Relaxed surfaces of MgIn2Te4 (I-4)

Miller indices refer to the conventional cell with roughly a = 6.2 Å, c = 12.4 Å. A slab's termination, or an adsorbate's site, needn't be the most stable one. Unless it was free, the lattice is the bulk crystal's, which may come from another functional.

A (101) slab (6 In, 3 Mg and 12 Te atoms), relaxed in PBEsol with the first 9 atoms held:
21
Lattice="6.2431 0 0 -3.1215 6.9396 0 0 0 29.8277" pbc="T T F"
Te -1.391 3.229 11.506
Te 1.727 6.439 12.746
Mg 3.122 4.131 13.522
Te 1.391 1.975 13.997
In 0 6.899 14.916
Te -1.727 4.882 15.838
In 0 2.727 16.309
Te 4.852 0.421 17.082
Te 1.727 3.631 18.322
Te 4.624 2.172 6.995
Mg 5.883 0.311 8.433
Te 1.434 4.82 8.416
In 3.213 2.783 9.212
Te 1.501 0.828 10.412
In -0.009 5.504 10.695
Mg 3.186 1.403 19.08
Te -1.54 6.055 19.465
In 0.086 3.985 20.557
In 2.782 6.604 21.318
Te 4.512 2.047 21.519
Te 1.669 4.59 22.75

A (103) slab (8 In, 4 Mg and 16 Te atoms), relaxed in PBEsol with the first 12 atoms held:
28
Lattice="6.2431 0 0 -3.1215 11.2299 0 0 0 27.3468" pbc="T T F"
In 3.122 4.238 11.09
Te 1.394 6.343 11.751
In 3.122 8.552 11.952
Te 1.391 10.757 12.155
Mg 0 1.635 12.813
Te 4.849 4.024 13.286
Te -1.391 7.877 14.061
In 0 10.262 14.536
Te 1.394 1.137 15.196
In 3.122 3.346 15.397
Te 1.391 5.551 15.6
Mg 3.122 7.659 16.259
Te 1.759 6.951 7.16
Te 4.672 0.399 7.547
In 2.71 9.239 8.15
Te 4.429 4.687 8.614
In -0.368 2.342 9.021
Mg 0.038 6.767 9.296
Te -1.354 9.224 9.852
Te 1.807 1.765 10.624
Te 1.758 10.092 16.717
Te 4.92 2.684 17.45
In 0.08 5.09 18.085
In -0.459 9.55 18.354
Te -1.803 7.14 18.683
Mg 2.716 2.565 19.168
Te 1.386 0.253 19.668
Te 1.781 4.878 20.182

A (111) slab (10 In, 5 Mg and 20 Te atoms), relaxed in PBEsol with the first 14 atoms held:
35
Lattice="8.8291 0 0 -4.4145 13.1584 0 0 0 24.4956" pbc="T T F"
Te -0.238 0.872 10.625
Te 4.652 0.873 10.62
In 2.207 2.179 11.088
Te -2.21 10.144 11.329
Te 2.21 9.985 11.777
Mg 0 11.677 12.127
In 4.415 11.677 12.127
Te 0.238 6.712 12.699
Te 4.177 6.71 12.704
In -2.207 8.018 13.167
Te 6.619 2.824 13.408
Te 2.21 2.665 13.856
Mg 0 4.358 14.207
In 4.415 4.358 14.207
Te -2.225 11.914 6.798
Te 2.166 11.396 7.382
Te 4.642 8.076 8.353
In -0.185 12.444 8.389
Mg 4.555 12.267 8.492
Te -0.4 8.13 8.604
In 2.175 8.959 8.89
Te 2.128 4.309 9.294
Mg 4.418 5.87 9.918
In -0.177 5.793 10.036
Te 6.516 4.074 10.27
Mg 3.49 9.148 14.353
Te -0.419 12.554 14.821
Te 4.367 11.886 14.937
In 6.611 0.494 14.967
In -0.383 9.911 15.646
Te -2.652 8.368 15.892
In 1.793 6.08 16.708
Te 1.966 8.908 16.703
Te 4.441 5.393 16.795
Te -0.434 4.666 16.901

A (102) slab (10 In, 5 Mg and 20 Te atoms), relaxed in PBEsol with the first 7 atoms held:
35
Lattice="6.2431 0 0 0 17.5943 0 0 0 23.605" pbc="T T F"
Te 4.512 6.537 11.568
In 0 4.335 11.801
Mg 0 8.733 11.801
Te 4.849 11.168 11.797
Te 4.852 15.098 11.803
In 0 17.53 11.801
Te 4.516 2.129 12.037
Te 4.826 6.497 6.642
Te 4.404 15.318 7.069
Te 4.579 10.878 7.244
Te 4.747 1.866 7.376
In 5.785 4.248 7.901
In 5.913 8.557 7.983
Mg 5.85 13.283 7.957
Te 1.299 17.529 9.327
Mg 3.097 2.087 9.545
In 3.183 15.452 9.493
Te 1.712 4.61 9.587
In 3.061 10.96 9.643
Te 1.845 8.412 9.669
Te 1.449 13.18 9.976
Te 1.533 13.095 13.651
Te 1.797 0.247 13.971
Te 1.757 4.092 13.972
In 3.129 10.708 14.025
Mg 3.104 15.366 13.976
In 3.1 6.586 14.076
Te 1.228 8.683 14.344
In 5.856 13.048 15.564
In 5.898 0.149 15.698
Mg 5.789 4.287 15.661
Te 4.854 6.759 16.134
Te 4.627 10.809 16.372
Te 4.581 15.373 16.402
Te 4.691 2.138 16.943

A (321) slab (12 In, 6 Mg and 24 Te atoms), relaxed in PBEsol with the first 16 atoms held:
42
Lattice="7.6093 0 0 2.4133 18.5125 0 0 0 24.4348" pbc="T T F"
Te 2.375 4.214 10.405
Te 6.507 15.271 10.6
Mg 2.487 6.984 10.84
Te 7.42 7.824 10.802
In 6.218 17.986 11.269
Te 1.257 0.626 11.555
In 7.535 10.476 11.698
Te 4.862 11.198 12.12
Te 6.581 3.743 12.315
Te 2.298 14.808 12.517
Mg 4.974 13.968 12.555
In 6.292 6.458 12.984
Te 3.744 7.61 13.27
In 2.413 17.46 13.413
Te 7.349 18.182 13.835
Te 1.459 10.727 14.029
Te 1.323 1.124 7.014
Te 5.347 12.473 7.665
Te 2.08 15.813 7.922
Te 6.296 5.176 8.128
In 0.784 3.44 8.203
Mg 7.791 13.735 8.538
Te 3.836 8.019 8.662
Te 4.951 0.807 9.111
In 4.131 14.505 9.114
Mg 2.416 18.454 9.095
In 4.099 10.554 9.455
In 5.028 3.517 9.93
Te 1.653 11.988 9.997
Te 2.454 3.066 14.262
Mg 5.206 2.449 14.399
In 2.158 5.74 14.5
In 8.76 13.439 14.738
Te 6.177 14.522 15.028
Mg 7.19 9.479 15.544
Te 7.397 6.678 15.581
Te 3.736 17.538 15.863
In 0.692 1.643 15.991
In 4.644 12.566 16.291
Te 6.188 2.947 16.904
Te 5.051 10.045 17.03
Te 2.404 13.868 17.134

A (103) slab (16 In, 8 Mg and 32 Te atoms), relaxed in PBEsol with the first 22 atoms held:
56
Lattice="11.6557 0 0 3.344 12.0301 0 0 0 28.1225" pbc="T T F"
Mg 1.624 2.789 11.477
Mg 3.296 8.804 11.477
Te 4.298 3.492 11.95
Te 5.97 9.507 11.95
Te 8.01 2.457 12.725
Te 9.682 8.472 12.725
In 9.935 0.478 13.2
In 11.607 6.493 13.2
Te 0.77 1.579 13.86
Te 2.442 7.594 13.86
In 4.108 5.338 14.061
In 5.78 11.353 14.061
Te 5.024 0.4 14.264
Te 6.696 6.415 14.264
Mg 8.263 4.183 14.923
Mg 9.935 10.198 14.923
Te 10.938 4.887 15.395
Te 12.61 10.902 15.395
Te 2.994 3.851 16.171
Te 4.666 9.866 16.171
In 4.919 1.872 16.645
In 6.591 7.887 16.645
Te 4.864 3.601 7.446
In 1.763 3.765 7.846
Te 5.873 9.002 7.878
Te 9.291 2.358 8.248
Te 10.699 8.503 8.16
Mg 6.657 1.854 8.571
Te 3.738 7.548 8.943
Mg 8.234 7.794 8.855
Te 1.146 1.131 9.267
In 5.061 5.108 9.729
In 6.363 11.224 9.764
Te 5.614 0.072 10.424
In 9.24 3.801 10.524
In 10.772 9.899 10.498
Te 11.78 5.054 10.801
Te 7.476 6.014 10.781
Te 13.34 11.008 10.823
Te 7.413 3.004 17.366
Te 13.212 7.549 17.409
Te 9.035 9.06 17.387
In 9.033 0.692 17.524
In 10.495 6.692 17.503
Te 11.752 1.524 17.754
Mg 3.204 5.555 18.412
Mg 5.273 11.465 18.362
Te 4.452 0.347 18.939
Te 5.599 6.96 19.199
In 13.573 9.478 19.266
In 11.777 3.629 19.515
Te 9.646 5.304 19.741
Te 11.712 11.332 19.855
In 5.218 2.961 20.273
Te 4.541 9.302 20.285
Te 2.455 4.288 20.75

A (100) slab (8 In, 4 Mg and 16 Te atoms), relaxed in PBEsol:
28
Lattice="6.2431 0 0 0 12.3958 0 0 0 27.1664" pbc="T T F"
Te 1.46 7.557 6.989
Te 4.746 10.976 7.064
In 0.009 9.199 8.552
Mg 2.721 6.703 9.162
In 3.504 11.889 9.253
Te 4.779 1.746 10.271
Te 1.43 4.501 10.293
Te 4.617 8.048 10.632
Te 1.54 10.59 10.608
Mg 0.003 0.066 12.008
In 6.2 6.195 11.992
In 3.097 3.117 12.084
Te 1.734 7.89 13.379
Te 4.508 10.716 13.394
Te 1.388 1.692 13.788
Te 4.857 4.518 13.772
In 0.025 9.315 15.082
Mg 3.119 6.264 15.158
In 3.164 12.393 15.174
Te 4.747 1.85 16.534
Te 1.582 4.392 16.558
Te 4.586 7.944 16.895
Te 1.692 10.699 16.874
In 5.861 5.691 17.914
Mg 0.4 0.505 18.004
In 3.112 3.001 18.615
Te 4.618 4.778 20.103
Te 1.661 1.359 20.178
